Relaxed structures from a DFT study of interstitial H in amorphous In-Ga oxide (In:Ga = 1:1)

They can include metastable forms and reference structures, such as a clean host or a free molecule. Learned potentials proposed many of the starting structures, and made any amorphous part.

A periodic cell (Ga36HIn36O108, charge +1), relaxed in HSE06:
181
Lattice="13.3057 0 0 0 13.3057 0 0 0 13.3057" pbc="T T T"
O 13.095 8.799 0.011
O 11.489 10.954 0.037
In 10.924 13.013 0.026
In 8.774 6.189 0.097
O 10.251 7.687 0.208
In 0.562 1.61 0.516
O 5.255 2.688 0.531
O 2.158 5.723 0.493
H 1.282 8.955 0.597
O 8.046 4.185 0.721
In 6.048 8.318 0.703
Ga 11.797 4.091 0.828
O 6.694 6.288 0.84
O 6.09 10.394 0.877
Ga 9.15 2.762 1.089
In 3.135 7.316 1.099
O 2.108 9.117 1.129
Ga 2.229 10.986 1.235
Ga 7.828 0.036 1.291
Ga 3.599 2.796 1.431
O 12.6 5.646 1.365
O 9.398 12.485 1.431
O 12.139 0.552 1.481
In 12.284 9.89 1.693
O 9.448 9.617 1.795
O 0.02 3.137 1.947
O 7.987 1.709 1.99
O 10.55 3.493 2.004
O 1.37 0.461 2.105
In 1.142 4.962 2.093
O 0.581 11.118 2.115
O 4.645 7.901 2.321
O 9.185 6.266 2.385
O 3.478 11.698 2.419
O 6.415 12.994 2.369
O 4.041 1.367 2.519
In 7.144 5.293 2.634
Ga 9.818 7.976 2.588
O 11.696 8.134 2.644
Ga 13.092 12.712 2.552
O 2.874 3.94 2.653
Ga 9.643 11.215 2.709
In 6.057 1.824 2.823
In 5.541 11.177 2.84
O 5.588 3.912 3.05
Ga 2.882 0.065 3.096
O 11.424 11.307 3.216
O 1.049 6.659 3.402
In 12.927 2.081 3.691
O 6.223 9.368 3.742
O 8.252 3.893 3.76
In 10.146 4.627 3.808
Ga 12.597 7.071 3.838
Ga 4.074 4.367 3.995
O 8.319 11.31 3.964
Ga 5.122 7.765 4.113
O 12.753 0.083 4.228
O 11.975 5.399 4.207
O 6.578 6.598 4.262
O 9.242 8.473 4.323
O 3.74 6.153 4.377
Ga 7.777 9.625 4.644
O 2.426 0.284 4.826
O 6.796 1.532 4.756
O 11.344 2.891 4.823
O 0.914 3.158 4.902
Ga 2.098 6.71 4.949
O 5.738 12.086 4.865
In 7.636 12.988 5.037
Ga 11.552 12.03 5.062
Ga 7.617 3.075 5.274
O 10.095 13.244 5.349
O 12.097 7.94 5.417
O 3.939 3.291 5.468
O 9.096 5.624 5.65
O 1.59 8.412 5.564
Ga 10.462 8.708 5.731
Ga 7.295 5.979 5.823
O 4.463 8.33 5.783
O 10.522 10.529 5.787
Ga 10.516 1.633 5.885
In 12.923 4.438 5.88
In 2.363 2.051 6.03
O 3.009 11.096 5.965
O 6.558 4.299 6.136
Ga 2.983 9.349 6.246
O 1.044 5.956 6.251
O 8.953 2.508 6.365
O 7.84 9.77 6.441
O 12.792 11.74 6.4
In 4.611 12.273 6.509
In 1.431 12.475 6.47
O 0.757 1.131 7.036
In 0.149 7.791 7.033
O 7.89 12.831 7.104
In 4.816 3.977 7.245
O 11.616 5.488 7.204
In 9.289 11.311 7.234
O 3.239 0.28 7.306
Ga 9.871 5.982 7.252
O 9.747 7.849 7.282
O 6.868 6.882 7.393
O 11.222 2.027 7.584
O 3.777 5.721 7.673
In 4.686 7.525 7.811
O 0.245 3.882 7.966
Ga 7.681 8.709 7.966
Ga 13.002 2.085 8.127
O 3.084 3.023 8.101
O 2.908 8.803 8.053
O 12.282 9.124 8.179
Ga 12.548 11.032 8.197
O 1.144 11.105 8.189
O 5.563 11.903 8.347
In 9.433 2.798 8.383
O 5.857 9.074 8.448
O 9.081 4.897 8.592
O 10.865 11.776 8.565
In 2.11 4.882 8.655
Ga 6.937 13.244 8.662
O 5.485 1.201 8.8
Ga 12.347 5.394 8.889
O 0.568 6.5 8.878
O 8.888 10.013 8.86
O 6.007 4.179 9.006
O 7.899 1.702 9.137
In 3.411 1.185 9.169
In 10.471 8.49 9.258
Ga 2.055 9.958 9.251
In 7.267 5.791 9.406
Ga 5.247 10.489 9.44
O 8.193 7.728 9.62
Ga 6.311 2.554 9.712
O 11.011 6.518 9.739
O 13.014 1.375 9.798
O 3.516 10.682 10.144
O 12.128 4.162 10.25
O 7.784 12.656 10.197
O 2.853 6.56 10.302
In 9.667 11.504 10.321
O 12.991 11.584 10.313
O 5.753 6.99 10.372
O 9.886 2.796 10.481
Ga 1.192 7.247 10.524
O 1.032 9.051 10.533
O 2.267 13.269 10.492
O 1.785 3.998 10.705
Ga 0.423 13.198 10.66
In 10.08 4.909 10.806
Ga 6.975 8.332 10.91
O 6.188 9.999 10.94
O 4.139 2.16 10.95
O 10.816 9.586 11.014
In 8.562 1.108 11.289
In 11.599 1.914 11.261
O 10.417 13.296 11.267
O 8.037 5.323 11.432
Ga 4.289 6.552 11.415
O 6.827 2.49 11.499
Ga 0.189 4.446 11.474
Ga 3.156 11.945 11.496
O 0.123 6.28 11.683
In 12.785 10.134 11.715
Ga 3.186 3.499 11.794
O 4.538 4.792 12.004
O 4.817 12.536 11.993
O 8.696 11.126 12.171
O 12.998 0.524 12.263
In 5.348 1.169 12.407
In 6.65 11.42 12.383
O 7.728 8.26 12.595
O 12.736 3.245 12.683
In 6.442 4.264 12.718
O 10.687 5.145 12.81
O 4.402 7.748 12.787
O 2.011 11.495 12.81
O 7.206 0.156 12.866
In 9.619 9.537 12.923
O 9.857 1.732 13.037
In 12.134 6.944 13.184
O 2.442 2.618 13.3

A periodic cell (Ga36HIn36O108, charge +1), relaxed in r2SCAN:
181
Lattice="13.3057 0 0 0 13.3057 0 0 0 13.3057" pbc="T T T"
O 2.42 2.619 0.004
In 11.026 12.9 0.015
In 8.709 6.223 0.111
O 11.623 10.824 0.1
O 10.255 7.643 0.4
O 2.267 5.771 0.5
In 0.501 1.659 0.574
O 5.257 2.678 0.559
O 8.04 4.191 0.734
In 5.962 8.302 0.733
Ga 11.777 4.204 0.764
O 6.606 6.253 0.832
O 6.048 10.402 0.874
Ga 9.175 2.783 1.088
O 12.611 5.866 1.084
In 2.867 7.594 1.058
Ga 7.908 0.002 1.335
Ga 2.227 10.977 1.309
Ga 3.584 2.787 1.447
O 9.456 12.395 1.393
O 12.056 0.621 1.522
In 12.925 9.552 1.565
H 12.127 6.492 1.653
O 1.819 9.215 1.664
O 13.264 3.329 1.921
O 9.347 9.602 1.859
O 8.055 1.693 2.006
O 10.547 3.622 1.955
In 1.192 5.036 2.05
O 0.539 11.36 2.033
O 4.538 7.931 2.306
O 1.238 0.77 2.351
O 9.174 6.259 2.43
O 3.462 11.801 2.424
O 6.496 12.981 2.431
O 4.049 1.338 2.498
Ga 9.895 7.968 2.543
In 7.137 5.284 2.639
O 2.84 3.896 2.685
O 11.812 8.098 2.661
Ga 9.734 11.167 2.741
Ga 12.811 12.698 2.668
In 6.076 1.813 2.808
In 5.525 11.183 2.85
Ga 2.812 0.131 3.134
O 5.586 3.894 3.055
O 11.455 11.39 3.335
O 1.039 6.66 3.412
In 13.127 2.094 3.673
O 8.257 3.865 3.745
O 6.252 9.344 3.701
In 10.142 4.653 3.818
Ga 4.065 4.34 4.002
Ga 12.647 7.144 4.011
O 8.379 11.288 3.991
Ga 5.096 7.77 4.064
O 11.98 5.454 4.188
O 6.556 6.6 4.253
O 9.307 8.45 4.327
O 12.715 0.146 4.356
O 3.751 6.124 4.399
Ga 7.812 9.59 4.612
O 6.771 1.522 4.774
O 11.437 2.921 4.796
O 2.469 0.293 4.896
O 0.999 3.226 4.938
O 5.751 12.041 4.879
Ga 2.109 6.674 4.96
In 7.655 12.981 5.017
Ga 11.521 12.051 5.159
Ga 7.616 3.061 5.259
O 10.056 13.261 5.395
O 3.992 3.238 5.464
O 1.569 8.402 5.51
O 9.082 5.641 5.633
O 12.106 7.973 5.552
O 4.468 8.344 5.748
Ga 10.585 1.655 5.836
Ga 7.272 5.982 5.813
Ga 10.438 8.703 5.79
In 12.894 4.427 5.883
O 10.525 10.519 5.856
O 2.974 11.1 5.963
In 2.378 2.067 6.097
O 6.594 4.288 6.165
Ga 2.972 9.347 6.171
O 9.007 2.543 6.306
O 1.022 5.961 6.262
O 7.859 9.713 6.437
O 12.757 11.759 6.498
In 4.588 12.29 6.498
In 1.402 12.487 6.51
O 0.744 1.151 7.074
In 0.226 7.838 7.123
O 7.863 12.845 7.119
In 4.837 3.936 7.246
Ga 9.836 5.949 7.247
In 9.238 11.302 7.24
O 11.578 5.458 7.251
O 9.73 7.818 7.344
O 3.199 0.236 7.373
O 6.857 6.863 7.405
O 11.229 2.025 7.576
O 3.776 5.704 7.601
In 4.66 7.521 7.775
O 0.244 3.887 7.99
Ga 7.68 8.665 7.976
O 2.826 8.752 7.981
O 3.079 3.002 8.103
Ga 12.987 2.091 8.175
In 9.396 2.746 8.341
O 12.274 9.145 8.267
Ga 12.527 11.051 8.286
O 1.139 11.152 8.264
O 5.566 11.899 8.345
O 5.848 9.056 8.437
In 2.128 4.881 8.634
O 9.064 4.885 8.62
O 10.814 11.805 8.597
Ga 6.889 13.275 8.659
O 5.428 1.219 8.773
Ga 12.354 5.354 8.917
O 0.562 6.5 8.873
O 8.892 9.994 8.91
O 5.946 4.175 9.049
O 7.831 1.705 9.122
In 3.365 1.159 9.22
Ga 2.101 9.954 9.213
In 10.466 8.452 9.314
In 7.205 5.784 9.428
Ga 5.293 10.483 9.444
O 8.198 7.699 9.646
O 12.999 1.351 9.844
Ga 6.238 2.541 9.758
O 11.083 6.488 9.93
O 3.556 10.654 10.13
O 12.095 4.069 10.235
O 7.694 12.683 10.244
O 2.9 6.516 10.251
In 9.556 11.596 10.276
O 12.877 11.575 10.345
O 9.84 2.725 10.442
O 5.752 7.003 10.459
Ga 1.253 7.226 10.512
O 1.107 9.029 10.486
O 2.243 13.219 10.569
O 1.805 3.904 10.661
In 9.977 4.816 10.75
Ga 0.398 13.165 10.697
O 6.242 9.992 10.939
O 4.16 2.14 10.972
Ga 7.011 8.315 10.971
In 8.536 1.136 11.341
In 11.56 1.9 11.305
O 11.02 9.025 11.258
O 10.392 13.277 11.303
Ga 0.207 4.356 11.409
O 7.98 5.297 11.439
O 6.809 2.473 11.534
Ga 4.258 6.573 11.478
Ga 3.17 11.87 11.523
O 0.21 6.175 11.607
In 12.916 10.08 11.728
Ga 3.188 3.486 11.805
O 4.513 4.793 12.009
O 4.824 12.5 12.007
O 8.766 11.023 12.112
O 12.984 0.479 12.322
In 11.807 7.08 12.395
In 6.694 11.398 12.399
In 5.347 1.129 12.46
O 12.717 3.255 12.687
O 10.645 5.186 12.71
O 7.734 8.23 12.666
In 6.404 4.276 12.756
O 4.271 7.859 12.782
O 2.037 11.302 12.811
O 7.237 0.121 12.916
O 9.891 1.785 13.017
O 13.164 8.533 13.077
In 9.749 9.554 13.055

A periodic cell (Ga36HIn36O108, charge +1), relaxed in HSE06:
181
Lattice="13.3057 0 0 0 13.3057 0 0 0 13.3057" pbc="T T T"
O 2.399 2.637 0.035
In 11.035 12.882 0.018
In 8.688 6.223 0.099
O 11.614 10.816 0.076
O 10.225 7.644 0.406
O 5.245 2.65 0.536
O 2.232 5.825 0.508
In 0.494 1.665 0.582
O 8.024 4.199 0.715
In 5.961 8.294 0.729
Ga 11.765 4.203 0.758
O 6.617 6.263 0.853
O 6.053 10.386 0.887
Ga 9.159 2.792 1.074
O 12.59 5.864 1.087
In 2.881 7.616 1.07
Ga 7.9 0.014 1.313
Ga 2.229 10.998 1.327
O 9.449 12.407 1.385
O 12.063 0.601 1.502
Ga 3.591 2.779 1.454
In 12.946 9.549 1.563
H 12.12 6.478 1.675
O 1.829 9.232 1.658
O 13.261 3.336 1.925
O 10.527 3.635 1.937
O 9.365 9.617 1.853
O 8.031 1.702 1.978
In 1.194 5.039 2.037
O 0.526 11.358 2.039
O 4.548 7.938 2.309
O 1.234 0.777 2.353
O 9.17 6.269 2.436
O 6.472 12.986 2.381
O 4.044 1.359 2.541
Ga 9.894 7.976 2.532
O 3.459 11.813 2.455
In 7.127 5.287 2.641
O 11.818 8.106 2.649
O 2.851 3.922 2.666
Ga 9.728 11.183 2.737
Ga 12.801 12.7 2.675
In 6.075 1.8 2.82
In 5.531 11.203 2.858
O 5.585 3.884 3.054
Ga 2.803 0.145 3.154
O 11.438 11.415 3.348
O 1.025 6.66 3.4
In 13.14 2.099 3.676
O 8.256 3.886 3.744
O 6.24 9.375 3.731
In 10.132 4.671 3.8
Ga 4.063 4.346 3.996
Ga 12.635 7.142 4.005
O 8.379 11.305 3.993
Ga 5.102 7.784 4.065
O 11.96 5.46 4.179
O 12.696 0.168 4.345
O 6.545 6.6 4.255
O 9.305 8.474 4.315
O 3.735 6.126 4.405
Ga 7.814 9.61 4.618
O 6.821 1.519 4.757
O 11.444 2.928 4.774
O 2.431 0.307 4.908
Ga 2.092 6.685 4.944
O 5.767 12.082 4.884
O 0.987 3.203 4.967
In 7.685 12.984 5.051
Ga 11.516 12.069 5.168
Ga 7.629 3.07 5.258
O 10.058 13.283 5.391
O 3.97 3.265 5.473
O 12.091 7.981 5.536
O 1.57 8.406 5.534
O 9.075 5.644 5.642
O 4.455 8.351 5.741
Ga 10.593 1.675 5.818
Ga 7.271 5.978 5.809
Ga 10.426 8.708 5.785
In 12.885 4.425 5.864
O 10.532 10.525 5.874
O 2.986 11.11 5.98
In 2.387 2.067 6.112
O 6.579 4.286 6.144
O 0.966 5.984 6.211
Ga 2.966 9.357 6.184
O 9.023 2.561 6.301
O 7.877 9.697 6.445
O 12.764 11.791 6.503
In 4.609 12.273 6.509
In 1.421 12.495 6.536
O 0.8 1.147 7.141
In 0.198 7.824 7.101
O 7.889 12.808 7.132
In 4.824 3.979 7.234
O 11.564 5.401 7.231
Ga 9.837 5.939 7.256
O 9.741 7.808 7.338
In 9.25 11.267 7.269
O 3.249 0.245 7.37
O 6.843 6.856 7.398
O 11.252 2.038 7.555
O 3.762 5.719 7.638
In 4.666 7.53 7.743
O 0.269 3.89 7.993
Ga 7.681 8.649 7.983
O 2.871 8.778 7.991
O 3.112 3.008 8.122
Ga 12.999 2.098 8.185
In 9.43 2.75 8.33
O 12.279 9.136 8.258
Ga 12.534 11.041 8.271
O 1.139 11.131 8.252
O 5.595 11.869 8.334
O 5.855 9.036 8.454
O 9.044 4.868 8.611
O 10.821 11.773 8.621
In 2.142 4.862 8.686
Ga 6.912 13.253 8.663
O 5.452 1.165 8.863
Ga 12.36 5.34 8.888
O 0.567 6.492 8.853
O 8.913 9.967 8.926
O 5.96 4.164 9.023
O 7.86 1.705 9.069
In 3.383 1.159 9.222
Ga 2.106 9.953 9.22
In 10.477 8.433 9.305
In 7.199 5.779 9.432
Ga 5.29 10.47 9.447
O 8.178 7.686 9.641
Ga 6.302 2.539 9.711
O 12.972 1.341 9.847
O 11.049 6.455 9.829
O 3.557 10.662 10.132
O 12.093 4.071 10.221
O 7.747 12.701 10.229
O 2.875 6.494 10.289
In 9.56 11.593 10.287
O 9.851 2.72 10.433
O 12.907 11.568 10.356
O 5.749 6.98 10.48
Ga 1.233 7.221 10.499
O 1.105 9.023 10.48
O 2.245 13.21 10.547
O 1.792 3.913 10.691
In 9.982 4.818 10.733
Ga 0.403 13.171 10.702
O 6.241 9.991 10.941
O 4.108 2.112 11.006
Ga 6.997 8.306 10.967
In 8.55 1.134 11.342
In 11.555 1.892 11.314
O 11.029 8.964 11.262
O 10.396 13.264 11.331
Ga 0.182 4.365 11.406
O 7.983 5.281 11.43
O 6.812 2.462 11.503
Ga 4.251 6.559 11.492
Ga 3.181 11.884 11.525
O 0.161 6.186 11.581
In 12.885 10.056 11.703
Ga 3.175 3.471 11.828
O 4.508 4.778 12.03
O 4.843 12.493 12.003
O 8.752 10.982 12.093
O 12.996 0.503 12.321
In 5.359 1.121 12.422
In 6.687 11.374 12.421
In 11.812 7.081 12.461
O 12.7 3.265 12.688
In 6.401 4.247 12.739
O 10.639 5.208 12.69
O 7.716 8.215 12.659
O 4.276 7.844 12.794
O 2.083 11.343 12.842
O 7.244 0.106 12.89
O 9.875 1.802 13.003
O 13.158 8.55 13.081
In 9.753 9.551 13.056

A periodic cell (Ga36HIn36O108, charge +1), relaxed in r2SCAN:
181
Lattice="13.3057 0 0 0 13.3057 0 0 0 13.3057" pbc="T T T"
O 2.41 2.651 0.01
In 10.983 12.913 0.006
In 8.748 6.218 0.106
O 11.589 10.843 0.089
O 10.255 7.694 0.331
O 5.259 2.702 0.537
O 2.287 5.847 0.489
In 0.516 1.604 0.556
O 8.024 4.208 0.74
Ga 11.83 4.096 0.857
O 6.624 6.321 0.855
In 6.109 8.371 0.904
O 5.972 10.438 0.854
Ga 9.16 2.78 1.067
Ga 7.889 0.023 1.324
O 12.622 5.69 1.303
In 2.786 7.589 1.278
Ga 2.246 11.015 1.327
Ga 3.598 2.809 1.436
O 9.446 12.439 1.419
O 12.048 0.616 1.487
In 12.874 9.675 1.548
O 1.791 9.267 1.698
O 9.284 9.61 1.825
O 0 3.212 1.932
O 8.024 1.715 1.993
O 10.537 3.53 1.989
In 1.178 4.992 2.003
O 0.551 11.425 1.998
O 1.247 0.745 2.346
O 4.546 7.924 2.307
O 9.197 6.27 2.389
O 6.491 12.998 2.438
O 4.05 1.365 2.5
Ga 9.906 7.99 2.498
O 3.474 11.816 2.459
In 7.159 5.286 2.634
O 11.793 8.229 2.627
O 2.864 3.943 2.661
Ga 9.718 11.165 2.715
Ga 12.795 12.725 2.654
In 6.074 1.831 2.822
In 5.524 11.211 2.864
O 5.592 3.916 3.047
Ga 2.819 0.15 3.14
O 11.451 11.386 3.296
O 1.096 6.684 3.355
O 6.29 9.313 3.594
In 13.162 2.075 3.707
O 8.27 3.881 3.755
In 10.169 4.648 3.797
Ga 12.632 7.11 3.82
Ga 4.076 4.365 3.997
O 8.37 11.291 3.97
Ga 5.107 7.762 4.078
O 12.01 5.434 4.172
O 12.696 0.14 4.349
O 6.571 6.605 4.253
O 9.306 8.446 4.284
O 3.765 6.154 4.404
Ga 7.821 9.583 4.575
O 6.783 1.533 4.779
O 11.461 2.913 4.819
O 2.445 0.326 4.891
O 1.031 3.234 4.942
Ga 2.1 6.687 4.943
O 5.76 12.029 4.881
In 7.664 12.985 5.006
Ga 11.508 12.036 5.137
Ga 7.64 3.066 5.271
O 12.12 7.939 5.426
O 10.047 13.255 5.391
O 4.002 3.268 5.461
O 1.584 8.406 5.517
O 9.106 5.64 5.628
O 4.489 8.398 5.729
Ga 10.471 8.687 5.722
Ga 10.589 1.647 5.844
Ga 7.303 5.984 5.81
O 10.514 10.508 5.82
In 12.906 4.432 5.865
O 2.99 11.121 5.92
In 2.4 2.079 6.108
O 6.608 4.296 6.164
Ga 2.965 9.373 6.178
O 9.018 2.538 6.327
O 1.066 5.944 6.267
O 7.8 9.719 6.389
O 12.763 11.76 6.462
In 4.614 12.272 6.514
In 1.412 12.492 6.488
In 0.169 7.808 7.047
O 0.769 1.148 7.088
O 7.824 12.819 7.104
In 4.852 3.959 7.246
O 11.608 5.501 7.203
Ga 9.857 5.968 7.248
In 9.228 11.296 7.218
O 9.726 7.84 7.286
O 3.233 0.249 7.357
O 6.857 6.872 7.394
O 11.24 2.003 7.585
O 3.793 5.715 7.636
In 4.67 7.537 7.725
Ga 7.663 8.689 7.947
O 0.238 3.89 7.968
O 2.885 8.787 7.983
O 3.095 3.019 8.097
Ga 12.997 2.096 8.168
O 12.273 9.133 8.203
Ga 12.53 11.045 8.239
O 1.154 11.112 8.198
In 9.434 2.765 8.364
O 5.534 11.886 8.385
O 5.847 9.036 8.47
In 2.096 4.896 8.584
O 9.07 4.891 8.602
O 10.811 11.766 8.562
Ga 6.906 13.231 8.677
O 5.466 1.21 8.79
Ga 12.335 5.396 8.892
O 0.558 6.507 8.866
O 8.816 10.002 8.852
O 5.977 4.183 9.049
O 7.887 1.668 9.124
In 3.396 1.172 9.205
Ga 2.074 9.936 9.211
In 10.445 8.48 9.25
In 7.238 5.796 9.424
Ga 5.265 10.456 9.463
O 8.184 7.712 9.648
Ga 6.314 2.542 9.715
O 11.025 6.522 9.784
O 13.023 1.397 9.853
O 12.088 4.114 10.21
O 3.53 10.588 10.183
O 7.719 12.629 10.243
O 2.857 6.595 10.274
In 9.636 11.479 10.315
O 12.933 11.593 10.271
O 9.848 2.768 10.468
O 5.768 6.976 10.534
Ga 1.17 7.231 10.528
O 1.041 9.037 10.474
O 2.256 13.223 10.53
O 1.798 3.961 10.653
Ga 0.409 13.184 10.666
In 10.044 4.882 10.783
O 4.132 2.155 10.971
Ga 7.02 8.313 10.989
O 10.773 9.577 11.007
O 6.154 9.947 10.999
In 8.549 1.093 11.31
In 11.554 1.888 11.304
O 10.414 13.263 11.27
Ga 0.181 4.352 11.406
O 8.01 5.318 11.449
Ga 4.232 6.516 11.43
O 6.822 2.485 11.505
Ga 3.178 11.903 11.5
O 0.151 6.174 11.633
In 12.777 10.085 11.636
Ga 3.162 3.487 11.797
O 4.841 12.537 11.931
O 4.494 4.805 12.053
O 8.722 11.125 12.198
O 13.001 0.445 12.303
H 4.051 8.777 12.274
In 5.349 1.161 12.431
In 6.676 11.438 12.365
O 12.718 3.213 12.67
In 6.427 4.269 12.717
O 7.745 8.271 12.684
O 10.661 5.149 12.785
O 4.225 7.949 12.753
O 2.141 11.301 12.835
O 7.213 0.16 12.912
O 9.861 1.748 13.011
In 12.064 6.873 13.035
In 9.707 9.581 13.01
O 13.133 8.626 13.055

A periodic cell (Ga36HIn36O108, charge +1), relaxed in HSE06:
181
Lattice="13.3057 0 0 0 13.3057 0 0 0 13.3057" pbc="T T T"
O 2.397 2.657 0.033
In 10.985 12.898 0.015
In 8.732 6.22 0.104
O 11.585 10.839 0.077
O 10.239 7.689 0.313
O 5.243 2.671 0.512
O 2.289 5.878 0.508
In 0.512 1.603 0.564
O 8.004 4.216 0.726
Ga 11.826 4.091 0.85
O 6.648 6.346 0.894
In 6.11 8.367 0.896
O 5.982 10.424 0.874
Ga 9.144 2.789 1.053
Ga 7.878 0.035 1.301
O 12.628 5.677 1.277
In 2.809 7.603 1.288
Ga 2.24 11.033 1.341
Ga 3.602 2.798 1.442
O 9.43 12.442 1.406
O 12.056 0.594 1.47
In 12.885 9.661 1.519
O 1.792 9.272 1.646
O 9.304 9.619 1.82
O 0 3.212 1.935
O 7.998 1.725 1.964
O 10.52 3.543 1.969
In 1.179 5 1.986
O 0.536 11.402 2.023
O 1.243 0.737 2.342
O 4.555 7.944 2.313
O 9.203 6.28 2.394
O 6.46 13.004 2.382
O 4.042 1.381 2.539
Ga 9.907 7.999 2.499
O 3.467 11.819 2.486
O 2.863 3.954 2.647
In 7.147 5.287 2.64
O 11.797 8.233 2.61
Ga 9.709 11.18 2.711
Ga 12.788 12.72 2.661
In 6.072 1.816 2.833
In 5.527 11.23 2.877
O 5.587 3.904 3.044
Ga 2.809 0.157 3.156
O 1.08 6.686 3.345
O 11.427 11.416 3.313
O 6.271 9.348 3.639
In 13.166 2.081 3.707
O 8.272 3.903 3.755
In 10.164 4.666 3.774
Ga 12.622 7.116 3.817
Ga 4.068 4.367 3.988
O 8.366 11.308 3.971
Ga 5.111 7.776 4.082
O 11.987 5.45 4.175
O 12.678 0.165 4.337
O 6.559 6.604 4.256
O 9.306 8.473 4.279
O 3.747 6.156 4.397
Ga 7.82 9.605 4.586
O 6.835 1.532 4.76
O 11.463 2.927 4.799
O 2.405 0.336 4.9
Ga 2.085 6.7 4.927
O 5.776 12.077 4.884
O 1.008 3.209 4.976
In 7.696 12.992 5.039
Ga 11.5 12.059 5.146
Ga 7.653 3.08 5.269
O 12.111 7.956 5.413
O 10.047 13.285 5.387
O 3.977 3.295 5.47
O 1.585 8.413 5.531
O 9.092 5.642 5.64
O 4.472 8.391 5.731
Ga 10.464 8.699 5.722
Ga 10.593 1.674 5.829
Ga 7.295 5.983 5.81
O 10.516 10.52 5.839
In 12.898 4.438 5.856
O 3.005 11.128 5.943
In 2.405 2.078 6.119
O 6.59 4.295 6.144
O 1.019 5.97 6.224
Ga 2.961 9.38 6.191
O 9.028 2.56 6.329
O 7.815 9.706 6.402
O 12.766 11.798 6.466
In 4.636 12.257 6.523
In 1.428 12.499 6.511
In 0.152 7.804 7.028
O 7.851 12.79 7.116
O 0.826 1.142 7.161
In 4.839 3.995 7.236
O 11.598 5.468 7.204
In 9.236 11.266 7.249
O 3.282 0.26 7.347
Ga 9.856 5.962 7.252
O 9.742 7.832 7.283
O 6.842 6.866 7.392
O 11.261 2.025 7.564
O 3.777 5.724 7.672
In 4.666 7.541 7.713
O 0.261 3.896 7.971
Ga 7.655 8.678 7.958
O 2.91 8.805 7.993
O 3.124 3.022 8.113
Ga 13.009 2.107 8.177
O 12.278 9.125 8.191
Ga 12.534 11.04 8.223
O 1.152 11.091 8.181
In 9.464 2.769 8.36
O 5.563 11.857 8.374
O 5.842 9.02 8.483
In 2.106 4.874 8.637
O 9.068 4.882 8.605
O 10.815 11.733 8.583
Ga 6.928 13.21 8.681
O 5.49 1.163 8.86
Ga 12.341 5.4 8.884
O 0.567 6.501 8.857
O 8.824 9.977 8.862
O 5.997 4.17 9.021
O 7.916 1.671 9.093
In 3.415 1.171 9.2
In 10.453 8.475 9.241
Ga 2.072 9.937 9.216
In 7.237 5.788 9.428
Ga 5.256 10.446 9.466
O 8.164 7.699 9.643
Ga 6.362 2.537 9.678
O 11.012 6.517 9.761
O 12.994 1.391 9.855
O 12.088 4.128 10.201
O 3.524 10.602 10.18
O 7.777 12.638 10.223
O 2.842 6.573 10.307
In 9.639 11.465 10.328
O 12.969 11.591 10.277
O 9.868 2.757 10.462
O 5.766 6.954 10.542
Ga 1.161 7.226 10.525
O 1.04 9.03 10.47
O 2.262 13.222 10.508
O 1.793 3.96 10.681
Ga 0.417 13.195 10.668
In 10.047 4.876 10.777
O 4.099 2.127 10.993
Ga 7.006 8.305 10.984
O 10.771 9.57 10.995
O 6.146 9.943 11.001
In 8.564 1.082 11.303
In 11.551 1.872 11.32
O 10.419 13.243 11.301
Ga 0.165 4.356 11.407
O 8.008 5.299 11.443
Ga 4.234 6.497 11.439
O 6.826 2.468 11.478
Ga 3.181 11.917 11.5
O 0.131 6.177 11.627
In 12.759 10.078 11.613
Ga 3.158 3.467 11.816
O 4.853 12.523 11.933
O 4.501 4.786 12.062
O 8.697 11.079 12.181
O 13.017 0.466 12.301
H 4.067 8.758 12.274
In 5.36 1.146 12.399
In 6.664 11.41 12.393
O 12.703 3.214 12.668
In 6.431 4.226 12.693
O 7.727 8.256 12.675
O 10.647 5.158 12.772
O 4.238 7.936 12.754
O 7.218 0.141 12.883
O 2.164 11.358 12.861
O 9.843 1.756 13.001
In 12.048 6.867 13.034
O 13.094 8.626 13.03
In 9.712 9.576 13.011
